Relaxed structures from a DFT study of Ru(cyclo[C(CH2CH2)CHCHCHCHCH]) adsorbed on Ru(10-15)

They can include metastable forms and reference structures, such as a clean host or a free molecule. Learned potentials proposed many of the starting structures, and made any amorphous part.

A slab (C8H9Ru81), relaxed in rev-vdW-DF2 with the first 40 atoms held:
98
Lattice="12.5651 0 0 -1.1695 10.7792 0 0 0 25" pbc="T T F"
Ru 6.883 0.747 6
Ru 6.591 3.442 6
Ru 6.299 6.136 6
Ru 6.006 8.831 6
Ru 0.308 0.034 6.134
Ru 0.016 2.728 6.134
Ru -0.276 5.423 6.134
Ru -0.569 8.118 6.134
Ru 4.544 1.856 6.803
Ru 4.252 4.551 6.803
Ru 3.96 7.246 6.803
Ru 3.667 9.941 6.803
Ru 10.535 1.143 6.937
Ru 10.242 3.838 6.937
Ru 9.95 6.533 6.937
Ru 9.657 9.227 6.937
Ru 2.498 0.271 7.607
Ru 2.205 2.966 7.607
Ru 1.913 5.661 7.607
Ru 1.621 8.355 7.607
Ru 8.196 2.252 7.741
Ru 7.903 4.947 7.741
Ru 7.611 7.642 7.741
Ru 7.318 10.337 7.741
Ru 0.159 1.381 8.411
Ru -0.134 4.075 8.411
Ru -0.426 6.77 8.411
Ru -0.718 9.465 8.411
Ru 6.149 0.667 8.544
Ru 5.857 3.362 8.544
Ru 5.564 6.057 8.544
Ru 5.272 8.752 8.544
Ru 10.385 2.49 9.214
Ru 10.092 5.185 9.214
Ru 9.8 7.88 9.214
Ru 9.508 10.574 9.214
Ru 3.81 1.777 9.348
Ru 3.518 4.471 9.348
Ru 3.225 7.166 9.348
Ru 2.933 9.861 9.348
Ru 8.346 0.904 10.012
Ru 8.041 3.594 10.02
Ru 7.756 6.295 10.015
Ru 7.46 8.994 9.996
Ru 1.766 0.192 10.112
Ru 1.474 2.885 10.113
Ru 1.182 5.585 10.126
Ru 0.889 8.275 10.123
Ru 5.997 2 10.778
Ru 5.721 4.71 10.778
Ru 5.418 7.399 10.787
Ru 5.124 10.103 10.793
Ru 11.964 1.3 10.942
Ru 11.682 3.999 10.929
Ru 11.395 6.689 10.936
Ru 11.103 9.385 10.924
Ru 3.911 0.432 11.638
Ru 3.61 3.128 11.618
Ru 9.636 2.415 11.724
Ru 3.334 5.807 11.652
Ru 3.05 8.502 11.66
Ru 8.746 10.487 11.74
Ru 9.346 5.051 11.768
Ru 9.046 7.865 11.756
Ru 1.564 1.533 12.328
Ru 1.307 4.21 12.33
Ru 0.99 6.924 12.337
Ru 0.72 9.645 12.331
Ru 7.587 0.789 12.464
Ru 7.258 3.481 12.544
Ru 6.981 6.227 12.499
Ru 6.663 8.918 12.467
Ru 11.899 2.675 13.088
Ru 11.531 5.354 13.113
Ru 11.255 8.033 13.105
Ru 11.025 10.726 13.085
Ru 4.726 7.346 13.22
Ru 4.413 9.98 13.214
Ru 5.214 1.858 13.264
Ru 4.966 4.672 13.293
Ru 9.357 6.513 13.812
H 8.201 1.693 14.834
C 7.325 2.354 14.82
C 7.55 3.763 14.756
H 8.588 4.103 14.807
C 6.053 1.822 15.235
C 6.497 4.689 15.163
C 4.951 2.738 15.344
C 5.197 4.165 15.413
H 6.175 6.812 15.421
C 8.307 6.515 15.588
H 6.014 0.826 15.683
H 3.995 2.373 15.725
C 6.875 6.03 15.777
H 4.47 4.791 15.94
H 8.392 7.571 15.905
H 9.019 5.922 16.202
H 6.677 5.933 16.866

A slab (C8H9Ru81), relaxed in rev-vdW-DF2 with the first 40 atoms held:
98
Lattice="12.5651 0 0 -1.1695 10.7792 0 0 0 25" pbc="T T F"
Ru 6.883 0.747 6
Ru 6.591 3.442 6
Ru 6.299 6.136 6
Ru 6.006 8.831 6
Ru 0.308 0.034 6.134
Ru 0.016 2.728 6.134
Ru -0.276 5.423 6.134
Ru -0.569 8.118 6.134
Ru 4.544 1.856 6.803
Ru 4.252 4.551 6.803
Ru 3.96 7.246 6.803
Ru 3.667 9.941 6.803
Ru 10.535 1.143 6.937
Ru 10.242 3.838 6.937
Ru 9.95 6.533 6.937
Ru 9.657 9.227 6.937
Ru 2.498 0.271 7.607
Ru 2.205 2.966 7.607
Ru 1.913 5.661 7.607
Ru 1.621 8.355 7.607
Ru 8.196 2.252 7.741
Ru 7.903 4.947 7.741
Ru 7.611 7.642 7.741
Ru 7.318 10.337 7.741
Ru 0.159 1.381 8.411
Ru -0.134 4.075 8.411
Ru -0.426 6.77 8.411
Ru -0.718 9.465 8.411
Ru 6.149 0.667 8.544
Ru 5.857 3.362 8.544
Ru 5.564 6.057 8.544
Ru 5.272 8.752 8.544
Ru 10.385 2.49 9.214
Ru 10.092 5.185 9.214
Ru 9.8 7.88 9.214
Ru 9.508 10.574 9.214
Ru 3.81 1.777 9.348
Ru 3.518 4.471 9.348
Ru 3.225 7.166 9.348
Ru 2.933 9.861 9.348
Ru 8.344 0.906 10.011
Ru 8.053 3.602 10.001
Ru 7.757 6.294 10.007
Ru 7.461 8.991 10.011
Ru 1.764 0.192 10.137
Ru 1.478 2.887 10.125
Ru 1.187 5.579 10.125
Ru 0.888 8.274 10.13
Ru 6.002 2.02 10.799
Ru 5.705 4.705 10.8
Ru 5.425 7.411 10.791
Ru 5.135 10.097 10.794
Ru 11.7 3.988 10.938
Ru 11.401 6.684 10.943
Ru 11.101 9.385 10.929
Ru 11.973 1.307 10.954
Ru 3.926 0.423 11.647
Ru 3.637 3.116 11.647
Ru 3.348 5.823 11.645
Ru 3.053 8.517 11.644
Ru 9.617 2.394 11.713
Ru 9.33 5.118 11.705
Ru 9.079 7.732 11.722
Ru 8.756 10.572 11.744
Ru 1.598 1.524 12.339
Ru 1.35 4.234 12.327
Ru 1.02 6.942 12.328
Ru 0.673 9.603 12.345
Ru 7.542 0.832 12.483
Ru 7.261 3.518 12.468
Ru 6.957 6.2 12.481
Ru 6.68 8.909 12.561
Ru 11.243 8.027 13.142
Ru 10.949 10.709 13.103
Ru 5.313 1.944 13.232
Ru 11.901 2.654 13.151
Ru 5.027 4.634 13.235
Ru 11.616 5.375 13.154
Ru 4.739 7.337 13.232
Ru 4.443 10.024 13.235
Ru 8.963 9.11 13.776
H 9.223 4.057 14.809
C 10.307 4.095 14.949
C 11.003 2.85 15.139
C 0.497 4.167 15.111
H 1.592 4.212 15.124
C -0.227 5.399 15.233
C 10.9 5.373 15.207
H 9.031 6.378 15.16
C 10.544 7.93 15.182
C -0.136 2.893 15.267
H 10.431 1.953 15.381
H 0.318 6.309 15.49
H 0.443 2.039 15.619
C 10.029 6.544 15.603
H 9.805 8.705 15.591
H 11.46 8.236 15.72
H 9.885 6.512 16.704

A slab (C8H9Ru81), relaxed in rev-vdW-DF2 with the first 40 atoms held:
98
Lattice="12.5651 0 0 -1.1695 10.7792 0 0 0 25" pbc="T T F"
Ru 6.883 0.747 6
Ru 6.591 3.442 6
Ru 6.299 6.136 6
Ru 6.006 8.831 6
Ru 0.308 0.034 6.134
Ru 0.016 2.728 6.134
Ru -0.276 5.423 6.134
Ru -0.569 8.118 6.134
Ru 4.544 1.856 6.803
Ru 4.252 4.551 6.803
Ru 3.96 7.246 6.803
Ru 3.667 9.941 6.803
Ru 10.535 1.143 6.937
Ru 10.242 3.838 6.937
Ru 9.95 6.533 6.937
Ru 9.657 9.227 6.937
Ru 2.498 0.271 7.607
Ru 2.205 2.966 7.607
Ru 1.913 5.661 7.607
Ru 1.621 8.355 7.607
Ru 8.196 2.252 7.741
Ru 7.903 4.947 7.741
Ru 7.611 7.642 7.741
Ru 7.318 10.337 7.741
Ru 0.159 1.381 8.411
Ru -0.134 4.075 8.411
Ru -0.426 6.77 8.411
Ru -0.718 9.465 8.411
Ru 6.149 0.667 8.544
Ru 5.857 3.362 8.544
Ru 5.564 6.057 8.544
Ru 5.272 8.752 8.544
Ru 10.385 2.49 9.214
Ru 10.092 5.185 9.214
Ru 9.8 7.88 9.214
Ru 9.508 10.574 9.214
Ru 3.81 1.777 9.348
Ru 3.518 4.471 9.348
Ru 3.225 7.166 9.348
Ru 2.933 9.861 9.348
Ru 8.336 0.904 10.009
Ru 8.044 3.612 10.003
Ru 7.763 6.297 10.006
Ru 7.465 8.988 10.004
Ru 1.763 0.189 10.142
Ru 1.477 2.882 10.135
Ru 1.189 5.582 10.128
Ru 0.894 8.272 10.119
Ru 6.001 2.014 10.788
Ru 5.709 4.716 10.8
Ru 5.414 7.4 10.8
Ru 5.127 10.102 10.793
Ru 11.986 1.307 10.933
Ru 11.685 3.992 10.942
Ru 11.381 6.681 10.929
Ru 11.097 9.387 10.921
Ru 3.931 0.423 11.639
Ru 3.342 5.813 11.645
Ru 3.069 8.514 11.638
Ru 9.616 2.478 11.71
Ru 3.633 3.122 11.652
Ru 9.332 5.099 11.74
Ru 9.039 7.817 11.737
Ru 8.754 10.43 11.745
Ru 1.574 1.559 12.333
Ru 1.303 4.251 12.33
Ru 1.002 6.891 12.319
Ru 0.722 9.604 12.395
Ru 7.525 0.82 12.547
Ru 7.251 3.523 12.48
Ru 6.969 6.21 12.473
Ru 6.669 8.891 12.48
Ru 11.775 2.66 13.14
Ru 11.629 5.325 13.083
Ru 11.23 7.996 13.111
Ru 10.974 10.75 13.134
Ru 5.311 1.941 13.231
Ru 5.022 4.641 13.235
Ru 4.731 7.328 13.233
Ru 4.458 10.029 13.238
Ru 9.792 1.157 13.753
C 1.032 9.91 14.574
C 0.749 8.523 14.717
H 2.07 10.25 14.663
C 1.146 0.103 14.845
H 1.587 7.818 14.772
H 1.468 1.127 15.068
H 11.979 2.534 15.138
C -0.561 8.073 15.111
C 10.953 9.046 15.243
C 11.062 1.855 15.299
C 11.239 10.468 15.28
H -0.666 7.088 15.574
H 9.992 8.719 15.649
H 10.371 2.489 15.887
C 11.517 0.617 16.082
H 10.619 0.049 16.386
H 12.029 0.898 17.026

A slab (C8H9Ru81), relaxed in rev-vdW-DF2 with the first 40 atoms held:
98
Lattice="12.5651 0 0 -1.1695 10.7792 0 0 0 25" pbc="T T F"
Ru 6.883 0.747 6
Ru 6.591 3.442 6
Ru 6.299 6.136 6
Ru 6.006 8.831 6
Ru 0.308 0.034 6.134
Ru 0.016 2.728 6.134
Ru -0.276 5.423 6.134
Ru -0.569 8.118 6.134
Ru 4.544 1.856 6.803
Ru 4.252 4.551 6.803
Ru 3.96 7.246 6.803
Ru 3.667 9.941 6.803
Ru 10.535 1.143 6.937
Ru 10.242 3.838 6.937
Ru 9.95 6.533 6.937
Ru 9.657 9.227 6.937
Ru 2.498 0.271 7.607
Ru 2.205 2.966 7.607
Ru 1.913 5.661 7.607
Ru 1.621 8.355 7.607
Ru 8.196 2.252 7.741
Ru 7.903 4.947 7.741
Ru 7.611 7.642 7.741
Ru 7.318 10.337 7.741
Ru 0.159 1.381 8.411
Ru -0.134 4.075 8.411
Ru -0.426 6.77 8.411
Ru -0.718 9.465 8.411
Ru 6.149 0.667 8.544
Ru 5.857 3.362 8.544
Ru 5.564 6.057 8.544
Ru 5.272 8.752 8.544
Ru 10.385 2.49 9.214
Ru 10.092 5.185 9.214
Ru 9.8 7.88 9.214
Ru 9.508 10.574 9.214
Ru 3.81 1.777 9.348
Ru 3.518 4.471 9.348
Ru 3.225 7.166 9.348
Ru 2.933 9.861 9.348
Ru 8.334 0.904 10.004
Ru 8.054 3.601 10.005
Ru 7.767 6.294 10.006
Ru 7.465 8.976 10.006
Ru 1.77 0.194 10.136
Ru 1.468 2.882 10.13
Ru 1.185 5.582 10.124
Ru 0.897 8.275 10.125
Ru 6.002 2.011 10.792
Ru 5.705 4.714 10.799
Ru 5.413 7.398 10.799
Ru 5.13 10.103 10.793
Ru 11.981 1.299 10.931
Ru 11.678 3.99 10.917
Ru 11.384 6.698 10.935
Ru 11.094 9.392 10.938
Ru 3.925 0.429 11.649
Ru 3.643 3.125 11.642
Ru 3.353 5.813 11.641
Ru 3.053 8.514 11.644
Ru 9.624 2.466 11.74
Ru 9.332 5.095 11.738
Ru 9.042 7.79 11.742
Ru 8.748 10.42 11.72
Ru 1.581 1.499 12.337
Ru 0.985 6.958 12.327
Ru 0.717 9.607 12.332
Ru 1.297 4.244 12.37
Ru 7.544 0.814 12.539
Ru 7.252 3.521 12.475
Ru 6.974 6.211 12.47
Ru 6.666 8.894 12.479
Ru 11.819 2.619 13.149
Ru 11.57 5.389 13.119
Ru 11.315 8.101 13.083
Ru 10.912 10.713 13.103
Ru 5.32 1.946 13.235
Ru 5.043 4.642 13.236
Ru 4.733 7.321 13.233
Ru 4.441 10.025 13.234
Ru 9.801 1.005 13.787
C 1.598 4.358 14.534
C 1.083 3.022 14.744
H 2.676 4.514 14.66
H 1.817 2.21 14.845
C 0.719 5.481 14.804
H 1.178 6.466 14.951
C -0.252 2.781 15.224
C 11.942 5.269 15.24
C 11.429 3.925 15.254
H 0.101 0.714 15.619
H 10.41 3.781 15.615
C 10.533 1.053 15.729
H 11.381 6.068 15.732
C 11.969 1.506 15.964
H 10.348 0.051 16.157
H 9.796 1.754 16.178
H 12.178 1.645 17.047

A slab (C8H9Ru81), relaxed in rev-vdW-DF2 with the first 40 atoms held:
98
Lattice="12.5651 0 0 -1.1695 10.7792 0 0 0 25" pbc="T T F"
Ru 6.883 0.747 6
Ru 6.591 3.442 6
Ru 6.299 6.136 6
Ru 6.006 8.831 6
Ru 0.308 0.034 6.134
Ru 0.016 2.728 6.134
Ru -0.276 5.423 6.134
Ru -0.569 8.118 6.134
Ru 4.544 1.856 6.803
Ru 4.252 4.551 6.803
Ru 3.96 7.246 6.803
Ru 3.667 9.941 6.803
Ru 10.535 1.143 6.937
Ru 10.242 3.838 6.937
Ru 9.95 6.533 6.937
Ru 9.657 9.227 6.937
Ru 2.498 0.271 7.607
Ru 2.205 2.966 7.607
Ru 1.913 5.661 7.607
Ru 1.621 8.355 7.607
Ru 8.196 2.252 7.741
Ru 7.903 4.947 7.741
Ru 7.611 7.642 7.741
Ru 7.318 10.337 7.741
Ru 0.159 1.381 8.411
Ru -0.134 4.075 8.411
Ru -0.426 6.77 8.411
Ru -0.718 9.465 8.411
Ru 6.149 0.667 8.544
Ru 5.857 3.362 8.544
Ru 5.564 6.057 8.544
Ru 5.272 8.752 8.544
Ru 10.385 2.49 9.214
Ru 10.092 5.185 9.214
Ru 9.8 7.88 9.214
Ru 9.508 10.574 9.214
Ru 3.81 1.777 9.348
Ru 3.518 4.471 9.348
Ru 3.225 7.166 9.348
Ru 2.933 9.861 9.348
Ru 8.346 0.904 10.006
Ru 8.052 3.598 10.009
Ru 7.755 6.293 10.012
Ru 7.466 8.997 10.012
Ru 1.772 0.191 10.119
Ru 1.48 2.885 10.117
Ru 1.179 5.581 10.126
Ru 0.887 8.273 10.127
Ru 6.002 2.01 10.802
Ru 5.709 4.71 10.789
Ru 5.414 7.401 10.79
Ru 5.123 10.106 10.802
Ru 11.394 6.7 10.921
Ru 11.965 1.306 10.95
Ru 11.69 3.997 10.956
Ru 11.104 9.374 10.953
Ru 3.927 0.424 11.645
Ru 3.642 3.12 11.644
Ru 3.344 5.819 11.639
Ru 3.049 8.509 11.649
Ru 9.635 2.411 11.719
Ru 9.359 5.015 11.717
Ru 9.044 7.885 11.711
Ru 8.753 10.493 11.727
Ru 1.569 1.531 12.333
Ru 1.326 4.203 12.324
Ru 1.004 6.921 12.322
Ru 0.724 9.646 12.325
Ru 7.552 0.821 12.474
Ru 7.252 3.507 12.483
Ru 6.667 8.911 12.483
Ru 6.948 6.21 12.563
Ru 11.967 2.66 13.123
Ru 11.022 10.735 13.096
Ru 5.315 1.933 13.235
Ru 5.026 4.637 13.236
Ru 11.566 5.337 13.167
Ru 4.73 7.332 13.237
Ru 11.262 8.034 13.168
Ru 4.436 10.029 13.235
Ru 9.082 6.461 13.762
H 10.082 2.724 15
C 11.177 2.609 15.059
C -0.077 6.105 15.119
C -0.371 7.533 15.145
H 0.97 5.802 15.2
H 0.464 8.222 15.289
C 11.479 5.134 15.4
C 10.864 7.969 15.425
H 11.388 1.625 15.52
C 10.13 5.609 15.637
C 9.833 6.998 15.73
H 10.689 9.008 15.716
H 0.379 3.63 15.81
C 11.848 3.736 15.855
H 9.4 4.885 16.009
H 8.928 7.33 16.248
H 11.575 3.648 16.93
